Relaxed surfaces of PdCu5Se4 (P-4)

Miller indices refer to the conventional cell with roughly a = 6.4 Å, c = 4.3 Å. A slab's termination, or an adsorbate's site, needn't be the most stable one. Unless it was free, the lattice is the bulk crystal's, which may come from another functional.

A (001) slab with H added as an adsorbate (10 Cu, 1 H, 2 Pd and 8 Se atoms), relaxed in r2SCAN with the first 10 atoms held:
21
Lattice="6.3855 0 0 0 6.3855 0 0 0 20.87" pbc="T T F"
Se 1.498 1.775 5.794
Se 4.888 4.611 5.794
Cu 5.541 2.346 6.283
Cu 0.845 4.039 6.283
Pd 0 0 6.943
Cu 3.193 3.193 6.942
Cu 2.212 0.986 8.01
Cu 4.173 5.4 8.01
Se 4.566 1.427 8.22
Se 1.819 4.959 8.22
Se 5.004 4.594 10.082
Se 1.425 1.783 10.181
Cu 5.426 2.252 10.339
Cu 0.993 4.209 10.381
Cu 3.213 3.25 11.257
Pd 0.074 0.221 11.847
Cu 2.641 0.909 12.037
Cu 4.213 5.452 12.191
Se 1.922 4.996 12.529
Se 4.691 1.853 12.637
H 5.716 5.663 12.94

A (001) slab with H added as an adsorbate (10 Cu, 1 H, 2 Pd and 8 Se atoms), relaxed in r2SCAN with the first 10 atoms held:
21
Lattice="6.3855 0 0 0 6.3855 0 0 0 20.87" pbc="T T F"
Se 1.498 1.775 5.794
Se 4.888 4.611 5.794
Cu 5.541 2.346 6.283
Cu 0.845 4.039 6.283
Pd 0 0 6.943
Cu 3.193 3.193 6.942
Cu 2.212 0.986 8.01
Cu 4.173 5.4 8.01
Se 4.566 1.427 8.22
Se 1.819 4.959 8.22
Se 4.899 4.526 10.134
Se 1.439 1.816 10.183
Cu 0.974 4.135 10.341
Cu 5.395 2.188 10.353
Pd 6.304 6.276 11.34
Cu 3.106 3.123 11.676
Cu 2.315 0.659 12.018
Cu 4.016 5.327 12.34
Se 4.569 1.294 12.523
Se 1.529 4.872 12.616
H 3.958 3.814 12.868

A (001) slab with H added as an adsorbate (10 Cu, 1 H, 2 Pd and 8 Se atoms), relaxed in r2SCAN with the first 10 atoms held:
21
Lattice="6.3855 0 0 0 6.3855 0 0 0 20.87" pbc="T T F"
Se 1.498 1.775 5.794
Se 4.888 4.611 5.794
Cu 5.541 2.346 6.283
Cu 0.845 4.039 6.283
Pd 0 0 6.943
Cu 3.193 3.193 6.942
Cu 2.212 0.986 8.01
Cu 4.173 5.4 8.01
Se 4.566 1.427 8.22
Se 1.819 4.959 8.22
Se 1.396 1.798 10.117
Se 4.989 4.588 10.117
Cu 5.42 2.198 10.374
Cu 0.966 4.187 10.374
Cu 3.193 3.193 11.207
Pd 0 0 11.976
Cu 2.388 0.882 12.037
Cu 3.998 5.503 12.037
Se 4.56 1.592 12.59
Se 1.826 4.793 12.59
H 0 0 13.506

A (001) slab with CO added as an adsorbate (1 C, 10 Cu, 1 O, 2 Pd and 8 Se atoms), relaxed in r2SCAN with the first 10 atoms held:
22
Lattice="6.3855 0 0 0 6.3855 0 0 0 20.87" pbc="T T F"
Se 1.498 1.775 5.794
Se 4.888 4.611 5.794
Cu 5.541 2.346 6.283
Cu 0.845 4.039 6.283
Pd 0 0 6.943
Cu 3.193 3.193 6.942
Cu 2.212 0.986 8.01
Cu 4.173 5.4 8.01
Se 4.566 1.427 8.22
Se 1.819 4.959 8.22
Se 1.424 1.785 10.152
Se 4.899 4.632 10.242
Cu 5.413 2.267 10.319
Cu 0.936 4.142 10.313
Pd 0.012 0.011 11.402
Cu 3.147 3.163 11.394
Cu 2.529 0.671 11.947
Se 4.639 1.54 12.51
Se 1.746 4.871 12.51
Cu 4.21 5.345 12.551
C 4.892 4.739 14.145
O 5.287 4.424 15.159

A (001) slab with CO added as an adsorbate (1 C, 10 Cu, 1 O, 2 Pd and 8 Se atoms), relaxed in r2SCAN with the first 10 atoms held:
22
Lattice="6.3855 0 0 0 6.3855 0 0 0 20.87" pbc="T T F"
Se 1.498 1.775 5.794
Se 4.888 4.611 5.794
Cu 5.541 2.346 6.283
Cu 0.845 4.039 6.283
Pd 0 0 6.943
Cu 3.193 3.193 6.942
Cu 2.212 0.986 8.01
Cu 4.173 5.4 8.01
Se 4.566 1.427 8.22
Se 1.819 4.959 8.22
Se 5.027 4.608 10.049
Se 1.418 1.706 10.266
Cu 5.432 2.249 10.35
Cu 1.004 4.185 10.364
Cu 3.16 3.218 11.166
Cu 2.837 0.832 12.034
Pd 0.037 0.312 12.051
Cu 4.386 5.157 12.291
Se 1.971 5.041 12.476
Se 4.683 2.151 12.685
C 5.502 5.752 13.706
O 5.724 5.774 14.833

A (001) slab (10 Cu, 2 Pd and 8 Se atoms), relaxed in r2SCAN with the first 10 atoms held:
20
Lattice="6.3855 0 0 0 6.3855 0 0 0 20.87" pbc="T T F"
Se 1.498 1.775 5.794
Se 4.888 4.611 5.794
Cu 5.541 2.346 6.283
Cu 0.845 4.039 6.283
Pd 0 0 6.943
Cu 3.193 3.193 6.942
Cu 2.212 0.986 8.01
Cu 4.173 5.4 8.01
Se 4.566 1.427 8.22
Se 1.819 4.959 8.22
Se 1.422 1.831 10.147
Se 4.952 4.58 10.157
Cu 5.398 2.227 10.349
Cu 0.976 4.183 10.357
Pd 6.374 0.013 11.426
Cu 3.194 3.207 11.426
Cu 2.337 0.865 12.081
Cu 4.024 5.551 12.095
Se 4.606 1.505 12.574
Se 1.765 4.9 12.57
